Relaxed structures from a DFT study of N on O's site in amorphous In-Ga-Zn oxide (In:Ga:Zn = 5:1:6)

They can include metastable forms and reference structures, such as a clean host or a free molecule. Learned potentials proposed many of the starting structures, and made any amorphous part.

A periodic cell (Ga6In30NO89Zn36, charge +1), relaxed in r2SCAN:
162
Lattice="12.7773 0 0 0 12.7773 0 0 0 12.7773" pbc="T T T"
Zn 5.027 8.82 0.033
O 12.512 3.969 0.107
O 11.979 8.335 0.052
O 1.09 6.394 0.209
O 7.66 0.119 0.291
In 1.502 8.385 0.278
Zn 4.276 12.07 0.373
O 9.691 9.794 0.473
Zn 9.174 11.638 0.585
O 4.17 4.088 0.698
In 8.385 5.216 0.687
O 8.071 7.217 0.945
Zn 5.115 2.423 1.031
O 10.203 1.812 1.351
O 2.594 12.574 1.351
Zn 11.728 0.006 1.461
O 10.555 5.456 1.508
O 6.892 2.357 1.623
O 12.584 10.961 1.71
In 2.034 1.885 1.793
In 11.474 3.343 1.799
O 5.629 8.817 1.882
In 11.271 9.324 1.857
O 4.592 6.334 2.017
O 5.423 12.038 2.042
Zn 6.923 0.477 2.094
O 0.023 1.579 2.247
O 1.961 4.175 2.154
O 1.97 8.864 2.278
O 10.003 12.137 2.304
Ga 3.763 4.737 2.438
In 6.562 6.994 2.419
Zn 3.835 8.299 2.537
O 7.51 5.042 2.587
O 3.921 1.929 2.746
O 12.284 7.481 2.873
Zn 5.998 10.396 3.003
Zn 1.183 10.659 3.002
Zn 9.652 1.208 3.218
Ga 11.203 6.041 3.181
Zn 7.357 3.179 3.255
In 3.698 12.401 3.304
O 11.915 4.332 3.624
O 10.288 9.469 3.729
O 4.107 10.316 3.682
O 7.931 0.348 3.817
Zn 9.044 11.289 3.777
O 9.255 3.166 3.917
Zn 1.117 4.253 3.934
Zn 0.247 0.956 4.134
In 1.206 7.767 4.074
O 1.615 12.252 4.124
O 3.86 4.361 4.213
O 7.501 10.111 4.172
O 7.277 7.139 4.327
O 3.358 7.536 4.339
Zn 8.793 8.357 4.335
Zn 8.422 5.329 4.356
O 10.013 6.517 4.477
O 1.421 2.465 4.61
Ga 4.404 2.555 4.589
O 11.174 1.131 4.813
O 6.252 2.84 4.828
O 0.638 9.709 4.783
O 4.707 0.58 4.897
O 1.327 5.841 5.108
In 10.717 3.217 5.358
In 3.984 9.235 5.434
In 6.827 0.829 5.515
In 11.337 9.844 5.513
In 3.466 5.83 5.782
O 9.567 11.243 5.772
In 1.388 11.382 6.168
Ga 2.027 2.287 6.328
O 8.142 5.089 6.301
Zn 10.601 6.562 6.35
O 3.822 2.639 6.404
In 6.941 6.998 6.44
O 8.655 8.375 6.405
In 7.577 10.264 6.357
O 5.444 5.585 6.498
O 3.324 10.835 6.497
Zn 6.659 3.777 6.638
O 11.356 4.726 6.578
O 5.693 8.784 6.626
Zn 4.164 12.562 6.574
In 10.576 0.05 6.687
Zn 0.443 5.187 6.734
O 11.878 8.156 6.664
O 6.375 11.926 6.728
O 12.136 11.377 6.794
O 1.824 0.554 6.893
O 2.869 7.897 6.937
O 7.481 1.975 7.121
O 10.489 2.113 7.3
O 0.926 3.328 7.373
O 3.112 5.098 7.722
Ga 1.435 7.782 8.146
N 12.414 8.473 8.058
Zn 8.735 5.279 8.162
O 10.123 6.647 8.226
Zn 4.545 2.359 8.339
In 4.379 8.519 8.326
O 4.351 0.403 8.403
Zn 4.894 5.298 8.434
O 7.968 10.126 8.447
In 12.045 2.705 8.497
O 0.725 6.064 8.488
Zn 12.537 10.353 8.631
Zn 5.78 11.876 8.605
O 7.419 6.791 8.676
In 8.915 8.276 8.675
O 1.544 11.091 8.74
O 9.741 12.772 8.735
In 8.697 1.859 8.776
O 5.89 3.692 8.789
In 2.099 0.365 8.994
In 1.94 4.296 9.216
Zn 11.78 6.72 9.234
O 4.689 10.302 9.282
O 8.841 3.869 9.39
O 0.096 1.021 9.484
O 2.901 2.368 9.539
O 4.815 6.903 9.541
O 2.44 8.394 9.621
In 8.944 11.156 9.95
O 0.04 3.798 10.056
O 11.32 10.706 10.1
O 6.835 11.901 10.337
In 2.803 10.47 10.419
Zn 7.034 3.854 10.469
Zn 6.547 6.896 10.465
In 11.4 12.746 10.518
O 9.269 9.03 10.641
O 7.544 1.87 10.732
Zn 10.294 4.211 10.726
Zn 3.166 6.925 10.679
O 10.706 2.148 10.804
Zn 5.958 10.202 10.778
O 10.978 6.015 10.864
O 2.821 5.071 10.953
O 2.539 12.552 11.028
Zn 3.341 1.581 11.29
O 6.582 8.567 11.537
Ga 6.606 0.494 11.572
In 0.032 2.305 11.563
Zn 11.004 9.42 11.553
O 9.629 12.388 11.568
O 6.539 5.348 11.72
O 1.489 10.106 11.998
O 4.454 10.529 12.049
O 9.068 3.841 12.223
O 4.973 1.06 12.275
In 9.133 1.738 12.322
O 12.501 0.316 12.368
Zn 8.355 8.585 12.408
O 1.993 2.399 12.493
O 3.682 7.474 12.475
Zn 4.852 5.781 12.685
In 11.845 6.152 12.706
Zn 1.306 11.922 12.665
In 1.962 4.537 12.769

A periodic cell (Ga6In30NO89Zn36, charge +1), relaxed in HSE06:
162
Lattice="12.7773 0 0 0 12.7773 0 0 0 12.7773" pbc="T T T"
Zn 5.032 8.796 0.033
O 12.531 3.966 0.097
O 11.974 8.33 0.053
O 1.097 6.397 0.207
O 7.689 0.174 0.29
In 1.5 8.385 0.287
Zn 4.299 12.061 0.365
O 9.68 9.783 0.493
Zn 9.191 11.647 0.581
O 4.144 4.066 0.706
In 8.51 5.189 0.787
O 8.041 7.161 0.907
Zn 5.104 2.41 1.02
O 2.611 12.574 1.345
O 10.118 1.972 1.405
O 10.598 5.475 1.496
Zn 11.784 12.711 1.491
O 6.838 2.354 1.696
In 2.037 1.869 1.781
In 11.557 3.334 1.799
O 12.582 10.903 1.757
O 5.618 8.777 1.895
In 11.267 9.292 1.862
O 4.602 6.289 2.038
O 5.436 12.023 2.032
Zn 6.925 0.473 2.103
O 1.948 4.157 2.146
O 0.03 1.557 2.232
O 1.984 8.832 2.275
O 10.021 12.194 2.28
Ga 3.752 4.707 2.445
In 6.567 6.956 2.408
Zn 3.835 8.209 2.529
O 7.542 5.035 2.611
O 3.888 1.915 2.767
O 12.282 7.485 2.885
Zn 5.982 10.365 3.004
Zn 1.214 10.637 3.014
Zn 9.651 1.266 3.224
Ga 11.215 6.039 3.192
Zn 7.336 3.187 3.303
In 3.718 12.404 3.292
O 11.921 4.333 3.604
O 10.297 9.49 3.729
O 4.105 10.339 3.701
O 7.955 0.371 3.819
Zn 9.072 11.321 3.773
Zn 1.127 4.263 3.94
O 9.21 3.225 4.035
Zn 0.238 0.966 4.136
In 1.201 7.774 4.074
O 1.622 12.264 4.114
O 3.824 4.34 4.222
O 7.513 10.147 4.168
O 7.276 7.154 4.306
Zn 8.78 8.382 4.33
Zn 8.45 5.321 4.394
O 3.336 7.548 4.353
O 10.012 6.545 4.457
O 1.376 2.476 4.623
Ga 4.392 2.538 4.603
O 11.159 1.152 4.813
O 0.65 9.707 4.787
O 4.754 0.561 4.87
O 6.228 2.844 4.882
O 1.318 5.858 5.106
In 10.728 3.215 5.393
In 3.958 9.243 5.431
In 6.857 0.84 5.508
In 11.352 9.861 5.498
In 3.442 5.842 5.778
O 9.581 11.265 5.769
In 1.38 11.425 6.144
Ga 1.977 2.269 6.332
O 8.095 5.128 6.33
Zn 10.588 6.602 6.343
In 7.585 10.286 6.343
O 3.771 2.555 6.386
In 6.918 7.028 6.411
O 8.624 8.392 6.396
O 11.349 4.78 6.516
O 5.396 5.675 6.476
O 3.289 10.85 6.476
Zn 4.279 12.483 6.537
O 5.67 8.821 6.613
In 10.589 0.052 6.69
Zn 6.7 3.748 6.682
Zn 0.434 5.196 6.744
O 11.861 8.199 6.679
O 6.381 11.941 6.734
O 12.138 11.375 6.777
O 1.614 0.586 6.941
O 2.857 7.911 6.945
O 7.596 1.939 7.087
O 10.566 2.103 7.32
O 0.91 3.345 7.373
O 3.106 5.039 7.694
N 12.409 8.484 8.037
Ga 1.425 7.8 8.149
Zn 8.72 5.32 8.177
O 10.11 6.687 8.228
Zn 4.504 2.353 8.299
In 4.371 8.52 8.309
O 4.326 0.38 8.361
Zn 4.892 5.299 8.39
O 8.015 10.164 8.419
In 12.121 2.622 8.519
O 0.735 6.076 8.494
Zn 12.542 10.359 8.635
Zn 5.772 11.876 8.631
O 9.776 0.01 8.746
O 5.901 3.669 8.682
O 7.404 6.833 8.663
In 8.891 8.299 8.666
In 8.735 1.86 8.777
O 1.554 11.084 8.769
In 2.116 0.339 8.985
In 1.941 4.299 9.214
Zn 11.775 6.718 9.219
O 4.686 10.286 9.281
O 8.856 3.865 9.362
O 2.897 2.354 9.528
O 4.782 6.902 9.498
O 0.123 0.996 9.579
O 2.429 8.395 9.625
In 8.962 11.168 9.939
O 0.061 3.763 10.051
O 11.328 10.715 10.113
O 6.842 11.895 10.347
Zn 7.04 3.846 10.445
Zn 6.508 6.901 10.443
In 2.804 10.448 10.421
O 9.257 9.048 10.63
In 11.403 12.735 10.567
O 7.567 1.863 10.705
Zn 10.271 4.208 10.734
Zn 3.169 6.924 10.678
Zn 5.946 10.203 10.787
O 10.719 2.149 10.878
O 11.001 5.995 10.865
O 2.796 5.066 10.956
O 2.57 12.537 11.018
Zn 3.343 1.575 11.281
O 6.578 8.566 11.532
Ga 6.636 0.505 11.563
In 0.045 2.293 11.57
O 6.43 5.323 11.599
Zn 10.983 9.425 11.562
O 9.622 12.381 11.565
O 1.508 10.096 12.01
O 4.449 10.509 12.053
O 8.963 3.866 12.181
O 4.994 1.056 12.256
In 9.138 1.771 12.345
O 12.509 0.302 12.399
Zn 8.347 8.566 12.405
O 1.994 2.39 12.496
O 3.683 7.451 12.483
Zn 4.835 5.728 12.644
Zn 1.352 11.936 12.625
In 11.87 6.16 12.686
In 1.957 4.532 12.77

A periodic cell (Ga6In30NO89Zn36, net moment 1 μB), relaxed in r2SCAN:
162
Lattice="12.7773 0 0 0 12.7773 0 0 0 12.7773" pbc="T T T"
In 1.997 4.62 0.025
O 12.554 4.015 0.134
O 11.86 8.324 0.067
Zn 5.048 8.695 0.054
O 7.64 0.133 0.282
Zn 4.258 12.041 0.339
In 1.235 8.51 0.39
O 9.613 9.8 0.46
Zn 9.134 11.644 0.577
In 8.372 5.198 0.663
O 4.279 4.12 0.813
O 7.952 7.175 0.89
Zn 5.107 2.384 1.099
O 10.235 1.762 1.325
O 2.591 12.59 1.326
Zn 11.706 0.031 1.44
O 10.536 5.478 1.453
O 12.544 10.968 1.645
O 6.894 2.323 1.666
In 2.027 1.899 1.798
In 11.422 3.363 1.774
O 5.553 8.809 1.915
In 11.182 9.375 1.861
O 5.405 12.006 2.011
Zn 6.905 0.436 2.097
O 1.968 4.224 2.139
O 0.011 1.618 2.218
O 1.932 8.977 2.26
O 9.992 12.108 2.288
In 6.453 6.959 2.396
Ga 3.757 4.779 2.51
O 4.45 6.434 2.46
O 7.46 5.018 2.556
Zn 3.708 8.304 2.656
O 3.899 1.905 2.762
O 12.301 7.496 2.786
Zn 1.168 10.713 2.949
Zn 5.959 10.36 3.018
Ga 11.186 6.082 3.117
Zn 9.654 1.173 3.202
Zn 7.361 3.168 3.281
In 3.704 12.394 3.284
O 11.886 4.364 3.579
O 10.227 9.481 3.707
O 7.935 0.315 3.8
O 4.106 10.335 3.76
Zn 9.039 11.27 3.781
O 9.272 3.098 3.874
Zn 1.085 4.277 3.917
Zn 0.21 0.985 4.093
O 1.632 12.353 4.054
O 7.471 10.128 4.185
O 3.783 4.29 4.273
Zn 8.352 5.365 4.318
O 7.233 7.154 4.294
Zn 8.753 8.348 4.288
O 9.933 6.499 4.359
In 0.904 7.817 4.401
O 3.07 7.67 4.493
O 1.331 2.495 4.617
Ga 4.398 2.526 4.613
O 0.571 9.941 4.716
O 11.155 1.088 4.8
O 4.779 0.558 4.854
O 6.248 2.844 4.869
O 1.291 5.766 5.158
In 10.716 3.186 5.339
In 6.874 0.822 5.501
In 3.887 9.283 5.534
In 11.311 9.774 5.53
In 3.394 5.867 5.763
O 9.582 11.222 5.771
O 12.108 7.898 5.919
In 1.314 11.491 6.077
Zn 10.722 6.585 6.191
Ga 1.935 2.285 6.326
O 8.112 5.093 6.262
O 3.749 2.482 6.395
O 5.381 5.707 6.435
In 6.934 7.028 6.415
O 8.653 8.398 6.363
In 7.557 10.269 6.35
O 3.231 10.945 6.498
Zn 4.273 12.533 6.535
O 11.291 4.708 6.557
O 5.667 8.828 6.65
In 10.613 0.009 6.697
Zn 6.749 3.722 6.663
O 6.369 11.946 6.749
Zn 0.381 5.213 6.783
O 12.112 11.28 6.9
O 1.518 0.613 6.96
O 7.664 1.936 7.055
O 2.821 7.972 7.102
O 10.593 2.072 7.309
O 0.924 3.373 7.408
O 3.147 5.025 7.697
Zn 8.92 5.325 8.041
O 10.261 6.753 8.1
Zn 4.489 2.358 8.281
Zn 4.929 5.3 8.341
O 4.334 0.388 8.374
Ga 1.454 7.809 8.363
In 4.43 8.482 8.399
O 8.004 10.147 8.427
In 12.115 2.667 8.547
O 0.744 6.063 8.517
O 5.92 3.645 8.603
O 7.513 6.784 8.623
In 8.97 8.3 8.62
Zn 5.774 11.868 8.633
Zn 12.573 10.438 8.735
O 9.783 12.752 8.743
In 8.814 1.851 8.757
N 12.542 8.532 8.824
O 1.59 11.098 8.844
In 2.142 0.344 8.999
In 1.983 4.323 9.232
O 8.881 3.894 9.29
Zn 11.79 6.771 9.343
O 4.713 10.306 9.299
O 2.922 2.366 9.541
O 4.883 6.821 9.537
O 0.172 1.039 9.598
O 2.589 8.37 9.786
In 8.961 11.159 9.959
O 0.099 3.824 10.092
O 11.262 10.777 10.154
Zn 7.066 3.811 10.258
Zn 6.636 6.892 10.411
O 6.835 11.895 10.358
In 11.404 0.015 10.55
In 2.824 10.451 10.482
O 9.27 9.012 10.614
O 7.57 1.872 10.683
O 10.709 2.168 10.723
Zn 10.263 4.188 10.704
Zn 3.244 6.896 10.798
Zn 5.95 10.201 10.822
O 10.897 5.987 10.859
O 3.001 4.975 10.996
O 2.614 12.56 11.075
Zn 3.356 1.61 11.302
O 6.693 5.228 11.543
O 6.599 8.548 11.492
Zn 10.996 9.405 11.504
Ga 6.609 0.521 11.556
In 0.085 2.343 11.584
O 9.618 12.44 11.583
O 1.402 10.143 11.984
O 4.427 10.429 12.091
O 4.988 1.074 12.282
In 9.133 1.724 12.313
O 9.193 3.803 12.301
Zn 4.942 5.439 12.329
O 12.512 0.376 12.381
Zn 8.338 8.568 12.392
O 2.042 2.462 12.516
O 4.027 7.13 12.524
Zn 1.31 11.964 12.647
In 11.847 6.13 12.658
O 1.12 6.511 12.669

A periodic cell (Ga6In30NO89Zn36, net moment 1 μB), relaxed in HSE06:
162
Lattice="12.7773 0 0 0 12.7773 0 0 0 12.7773" pbc="T T T"
In 1.998 4.625 0.031
O 12.57 4.018 0.119
O 11.853 8.324 0.068
Zn 5.063 8.677 0.055
O 7.662 0.175 0.278
Zn 4.272 12.032 0.334
In 1.217 8.523 0.392
O 9.598 9.792 0.476
Zn 9.143 11.649 0.575
In 8.444 5.189 0.739
O 4.273 4.114 0.829
O 7.921 7.136 0.877
Zn 5.099 2.376 1.096
O 10.217 1.843 1.35
O 2.605 12.585 1.325
O 10.564 5.487 1.437
Zn 11.724 0.009 1.45
O 6.856 2.316 1.721
O 12.528 10.943 1.66
In 2.038 1.882 1.78
In 11.497 3.358 1.768
O 5.548 8.782 1.925
In 11.175 9.366 1.86
O 5.412 11.994 2.007
Zn 6.906 0.431 2.1
O 1.968 4.215 2.136
O 0.032 1.61 2.208
O 1.946 8.988 2.231
O 9.996 12.15 2.273
In 6.444 6.937 2.405
Ga 3.75 4.765 2.524
O 4.449 6.416 2.5
O 7.474 5.013 2.579
Zn 3.697 8.286 2.667
O 3.878 1.895 2.774
O 12.296 7.506 2.802
Zn 1.175 10.703 2.94
Zn 5.953 10.338 3.021
Ga 11.193 6.081 3.114
Zn 9.647 1.218 3.206
Zn 7.348 3.168 3.316
In 3.715 12.385 3.278
O 11.89 4.367 3.554
O 10.23 9.502 3.698
O 7.947 0.328 3.802
O 4.109 10.339 3.77
Zn 9.055 11.295 3.779
Zn 1.087 4.282 3.918
O 9.241 3.127 3.96
O 1.636 12.359 4.044
Zn 0.211 0.996 4.089
O 7.481 10.154 4.187
O 3.773 4.277 4.287
Zn 8.367 5.371 4.345
O 9.935 6.513 4.34
O 7.239 7.165 4.281
Zn 8.75 8.372 4.286
In 0.876 7.831 4.421
O 3.023 7.702 4.508
O 1.292 2.509 4.64
Ga 4.393 2.511 4.618
O 0.564 9.955 4.711
O 4.803 0.54 4.831
O 11.157 1.101 4.809
O 6.237 2.826 4.91
O 1.274 5.778 5.157
In 10.727 3.173 5.362
In 6.879 0.802 5.492
In 3.872 9.297 5.539
In 11.315 9.803 5.51
In 3.352 5.885 5.758
O 9.603 11.238 5.768
O 12.086 7.935 5.913
In 1.302 11.512 6.051
Zn 10.713 6.609 6.182
Ga 1.91 2.272 6.331
O 8.053 5.119 6.282
In 7.56 10.285 6.343
O 3.723 2.401 6.376
O 5.293 5.885 6.436
In 6.917 7.067 6.394
O 8.627 8.412 6.358
O 11.283 4.734 6.51
O 3.204 10.966 6.469
Zn 4.274 12.539 6.522
O 5.653 8.88 6.644
In 10.622 0.01 6.704
Zn 6.836 3.64 6.687
Zn 0.371 5.201 6.788
O 6.375 11.951 6.751
O 12.117 11.284 6.891
O 1.467 0.612 6.98
O 7.75 1.878 7.027
O 2.805 7.991 7.116
O 10.639 2.062 7.324
O 0.908 3.366 7.406
O 3.141 4.948 7.662
Zn 8.887 5.36 8.052
O 10.243 6.774 8.097
Zn 4.459 2.358 8.26
Zn 4.926 5.293 8.285
O 4.327 0.377 8.369
Ga 1.458 7.813 8.388
In 4.429 8.473 8.38
O 8.062 10.176 8.401
O 5.925 3.628 8.541
O 0.758 6.064 8.514
In 12.162 2.605 8.559
O 7.501 6.823 8.613
In 8.958 8.316 8.617
Zn 5.761 11.855 8.635
Zn 12.584 10.45 8.745
In 8.841 1.844 8.759
N 12.546 8.533 8.843
O 9.81 12.765 8.753
O 1.608 11.093 8.872
In 2.153 0.323 8.999
In 1.982 4.317 9.226
O 8.892 3.884 9.262
Zn 11.786 6.747 9.323
O 4.715 10.281 9.297
O 2.914 2.352 9.534
O 4.864 6.811 9.497
O 0.183 1.008 9.636
O 2.594 8.362 9.8
In 8.979 11.169 9.951
O 0.113 3.788 10.076
Zn 7.069 3.79 10.232
O 11.268 10.791 10.164
Zn 6.604 6.886 10.396
O 6.843 11.887 10.361
In 2.832 10.432 10.487
In 11.407 0.014 10.586
O 9.264 9.028 10.604
O 7.593 1.858 10.656
Zn 10.236 4.184 10.715
O 10.727 2.167 10.781
Zn 3.273 6.883 10.797
Zn 5.944 10.199 10.824
O 10.922 5.966 10.863
O 2.952 4.972 10.993
O 2.635 12.548 11.072
Zn 3.357 1.601 11.298
Ga 6.633 0.524 11.545
O 6.639 5.21 11.462
O 6.603 8.546 11.483
Zn 10.98 9.409 11.505
In 0.098 2.34 11.585
O 9.616 12.439 11.582
O 1.413 10.138 11.986
O 4.429 10.413 12.09
O 5.008 1.072 12.266
In 9.149 1.736 12.326
O 9.105 3.811 12.275
Zn 4.954 5.408 12.333
O 12.521 0.38 12.395
Zn 8.33 8.554 12.397
O 2.046 2.462 12.519
O 4.056 7.101 12.522
In 11.867 6.137 12.645
Zn 1.335 11.971 12.62
O 1.121 6.518 12.719

A periodic cell (Ga6In30NO89Zn36, charge -1), relaxed in r2SCAN:
162
Lattice="12.7773 0 0 0 12.7773 0 0 0 12.7773" pbc="T T T"
In 1.927 4.654 0.002
O 12.495 4.04 0.094
O 1.048 6.554 0.077
Zn 4.996 8.811 0.09
O 11.79 8.396 0.178
O 7.59 0.11 0.317
Zn 4.234 12.082 0.375
In 1.131 8.578 0.503
O 9.559 9.805 0.644
O 4.195 4.111 0.684
In 8.329 5.207 0.7
Zn 9.111 11.674 0.678
Zn 5.09 2.426 1.029
O 7.998 7.203 0.967
O 2.559 12.619 1.343
O 10.202 1.743 1.377
O 10.525 5.48 1.494
Zn 11.765 12.752 1.484
O 6.896 2.398 1.55
In 2.019 1.921 1.776
In 11.388 3.376 1.754
O 12.596 10.868 1.817
O 5.574 8.827 1.943
O 5.355 12.005 2.038
Zn 6.801 0.499 2.075
O 1.988 4.214 2.13
O 4.565 6.344 2.126
In 11.094 9.431 2.123
O 0.005 1.613 2.232
Ga 3.803 4.712 2.445
O 1.936 8.804 2.4
O 10.066 12.014 2.378
In 6.527 7.014 2.475
O 7.418 5.017 2.594
Zn 3.788 8.216 2.616
O 3.928 1.918 2.703
O 12.245 7.531 2.763
Zn 5.955 10.39 3.076
Zn 9.665 1.15 3.216
Zn 7.362 3.106 3.247
Ga 11.179 6.099 3.165
Zn 1.133 10.547 3.192
In 3.64 12.384 3.313
O 11.882 4.362 3.591
O 7.882 0.424 3.674
O 4.073 10.327 3.757
O 9.263 3.153 3.867
Zn 1.056 4.157 3.87
Zn 9.069 11.328 3.957
Zn 0.217 0.914 4.106
O 4.054 4.271 4.182
In 1.109 7.588 4.201
O 10.404 9.555 4.183
O 7.496 10.133 4.216
O 1.572 12.231 4.16
Zn 8.309 5.318 4.341
O 9.864 6.484 4.358
O 7.25 7.187 4.377
O 3.334 7.499 4.441
O 1.429 2.398 4.543
Zn 8.818 8.405 4.458
Ga 4.509 2.466 4.588
O 4.769 0.547 4.836
O 11.154 1.092 4.777
O 6.354 2.747 4.88
O 1.534 5.596 5.041
O 0.86 9.619 4.989
In 10.692 3.141 5.325
In 3.771 9.263 5.507
In 7.074 0.708 5.584
O 12.269 7.166 5.615
In 3.549 5.701 5.743
O 8.863 11.937 5.874
In 11.769 9.179 6.024
Zn 10.557 6.317 6.197
Ga 1.984 2.318 6.287
O 8.179 5.106 6.311
In 1.29 11.464 6.261
O 3.794 2.583 6.37
In 7.424 10.305 6.435
O 5.509 5.539 6.522
In 6.914 7.041 6.478
O 8.578 8.469 6.473
O 3.246 10.951 6.536
Zn 4.255 12.567 6.53
Zn 6.717 3.745 6.65
Zn 0.367 5.435 6.618
O 11.357 4.535 6.654
O 5.604 8.803 6.655
In 10.544 12.76 6.706
O 11.987 11.264 6.756
O 6.202 11.954 6.82
O 1.478 0.678 6.95
O 2.777 8.014 7.024
O 7.505 1.965 7.197
O 10.486 2.031 7.298
O 0.985 3.468 7.316
O 3.176 5.127 7.732
O 10.143 6.702 8.056
N 12.329 8.651 8.136
Zn 8.763 5.319 8.183
Ga 1.316 7.943 8.189
Zn 4.459 2.429 8.318
In 12.084 2.799 8.337
O 4.223 0.466 8.383
In 4.317 8.534 8.374
Zn 4.924 5.333 8.472
O 0.697 6.17 8.451
O 7.961 10.154 8.508
O 7.457 6.816 8.72
In 8.948 8.316 8.687
Zn 5.641 11.956 8.7
In 8.767 1.872 8.815
O 5.869 3.688 8.801
O 1.5 11.183 8.794
O 9.763 12.771 8.844
Zn 12.531 10.39 8.877
In 2.047 0.449 9.002
In 1.868 4.416 9.162
Zn 11.743 6.881 9.172
O 4.636 10.332 9.326
O 8.863 3.899 9.409
O 0.063 1.141 9.545
O 2.837 2.455 9.548
O 4.816 6.927 9.573
O 2.414 8.449 9.687
O 12.694 3.882 9.986
In 8.903 11.184 10.027
O 11.28 10.787 10.272
Zn 7.03 3.854 10.422
O 6.769 11.935 10.367
Zn 6.545 6.945 10.496
In 2.755 10.495 10.469
In 11.336 0.064 10.559
Zn 10.347 4.246 10.728
Zn 3.113 6.979 10.748
O 9.246 9.053 10.696
O 7.542 1.901 10.774
O 10.942 6.109 10.81
Zn 5.909 10.218 10.814
O 10.656 2.16 10.87
O 2.732 5.11 10.93
O 2.54 12.603 11.041
Zn 3.308 1.663 11.285
In 0.024 2.384 11.507
Ga 6.576 0.532 11.595
O 6.577 8.609 11.568
O 6.639 5.325 11.699
Zn 10.92 9.501 11.677
O 9.584 12.405 11.661
O 1.416 10.169 12.051
O 4.394 10.51 12.086
O 4.931 1.085 12.265
O 9.213 3.865 12.322
O 12.488 0.37 12.396
In 9.094 1.764 12.374
O 1.963 2.481 12.483
O 3.898 7.322 12.454
Zn 8.312 8.603 12.474
Zn 4.943 5.723 12.646
Zn 1.311 12.023 12.631
In 11.782 6.216 12.681

A periodic cell (Ga6In30NO89Zn36, charge -1), relaxed in HSE06:
162
Lattice="12.7773 0 0 0 12.7773 0 0 0 12.7773" pbc="T T T"
In 1.925 4.666 0.019
O 12.519 4.046 0.085
O 1.055 6.575 0.062
Zn 5.013 8.731 0.089
O 11.759 8.379 0.178
O 7.624 0.175 0.313
Zn 4.242 12.061 0.363
In 1.075 8.595 0.541
O 4.202 4.114 0.726
O 9.532 9.798 0.664
Zn 9.117 11.684 0.676
In 8.412 5.186 0.769
O 7.931 7.145 0.918
Zn 5.062 2.405 1.051
O 2.568 12.605 1.346
O 10.152 1.867 1.398
O 10.546 5.489 1.457
Zn 11.791 12.703 1.501
O 6.837 2.388 1.628
In 11.463 3.373 1.749
In 2.018 1.9 1.768
O 12.572 10.819 1.825
O 5.561 8.798 1.949
O 5.365 11.99 2.023
Zn 6.806 0.489 2.085
O 1.978 4.2 2.122
In 11.074 9.401 2.128
O 0.01 1.6 2.215
O 4.506 6.364 2.315
O 1.918 8.811 2.404
O 10.071 12.079 2.356
Ga 3.784 4.719 2.471
In 6.486 6.965 2.457
O 7.432 5.006 2.599
O 3.887 1.889 2.719
Zn 3.77 8.227 2.675
O 12.242 7.532 2.76
Ga 11.181 6.095 3.145
Zn 5.946 10.363 3.066
Zn 9.655 1.205 3.211
Zn 1.132 10.554 3.192
Zn 7.335 3.107 3.299
In 3.658 12.374 3.301
O 11.889 4.374 3.551
O 7.897 0.445 3.683
O 4.068 10.328 3.772
Zn 1.063 4.172 3.877
Zn 9.091 11.343 3.949
O 9.217 3.206 3.97
Zn 0.191 0.938 4.1
O 1.562 12.258 4.138
O 3.974 4.226 4.21
In 1.081 7.621 4.215
O 10.392 9.576 4.153
O 7.495 10.169 4.213
O 9.868 6.507 4.32
O 7.254 7.202 4.333
Zn 8.333 5.318 4.351
Zn 8.802 8.432 4.437
O 3.255 7.563 4.507
O 1.364 2.415 4.577
Ga 4.488 2.44 4.601
O 4.806 0.525 4.799
O 11.129 1.116 4.774
O 6.317 2.747 4.935
O 1.499 5.623 5.045
O 0.852 9.655 4.995
In 10.687 3.136 5.365
In 3.751 9.31 5.546
In 7.095 0.708 5.579
O 12.261 7.231 5.618
In 3.509 5.731 5.723
O 8.882 11.941 5.87
In 11.805 9.215 6.064
Zn 10.558 6.367 6.164
In 1.269 11.519 6.213
Ga 1.934 2.307 6.303
O 8.112 5.143 6.317
O 3.748 2.444 6.362
In 6.894 7.08 6.425
In 7.428 10.331 6.416
O 5.437 5.67 6.48
O 8.544 8.489 6.451
O 3.209 11.024 6.506
Zn 4.278 12.605 6.521
O 11.323 4.596 6.588
Zn 0.348 5.421 6.636
Zn 6.76 3.709 6.683
O 5.592 8.858 6.657
O 11.99 11.287 6.729
In 10.542 12.763 6.704
O 6.22 11.978 6.827
O 1.38 0.695 7.009
O 7.649 1.941 7.149
O 2.789 8.059 7.076
O 10.585 2.017 7.326
O 0.952 3.472 7.323
O 3.175 5.021 7.691
O 10.136 6.759 8.037
Zn 8.771 5.359 8.156
Ga 1.332 7.958 8.225
N 12.354 8.668 8.152
Zn 4.418 2.434 8.293
O 4.23 0.454 8.399
In 12.184 2.662 8.4
Zn 4.927 5.341 8.397
In 4.343 8.532 8.386
O 0.724 6.177 8.457
O 8.014 10.197 8.473
O 5.895 3.672 8.657
O 7.448 6.849 8.686
In 8.918 8.34 8.663
Zn 5.643 11.934 8.706
In 8.829 1.865 8.804
Zn 12.569 10.384 8.937
O 1.533 11.163 8.859
O 9.807 12.776 8.857
In 2.092 0.403 9.019
Zn 11.745 6.894 9.142
In 1.882 4.419 9.17
O 8.9 3.894 9.346
O 4.64 10.317 9.342
O 2.837 2.437 9.548
O 4.795 6.903 9.539
O 0.114 1.078 9.633
O 2.42 8.438 9.732
O 12.753 3.828 9.992
In 8.917 11.196 10.018
Zn 7.062 3.824 10.321
O 11.291 10.79 10.301
O 6.779 11.924 10.387
Zn 6.535 6.943 10.458
In 2.766 10.463 10.507
In 11.346 0.05 10.607
O 7.576 1.885 10.728
Zn 10.329 4.248 10.714
O 9.228 9.07 10.68
O 10.979 6.087 10.79
Zn 3.122 6.974 10.774
Zn 5.896 10.227 10.847
O 10.691 2.161 10.9
O 2.76 5.082 10.953
O 2.584 12.582 11.067
Zn 3.314 1.653 11.29
In 0.049 2.37 11.531
O 6.602 5.27 11.531
O 6.575 8.599 11.544
Ga 6.604 0.547 11.585
Zn 10.883 9.496 11.685
O 9.582 12.405 11.658
O 1.414 10.153 12.074
O 4.38 10.454 12.109
O 4.955 1.081 12.257
O 9.135 3.879 12.264
O 12.494 0.363 12.426
In 9.111 1.785 12.369
Zn 4.928 5.549 12.427
O 1.976 2.482 12.498
O 3.977 7.202 12.463
Zn 8.293 8.587 12.475
In 11.803 6.217 12.648
Zn 1.332 12.018 12.62
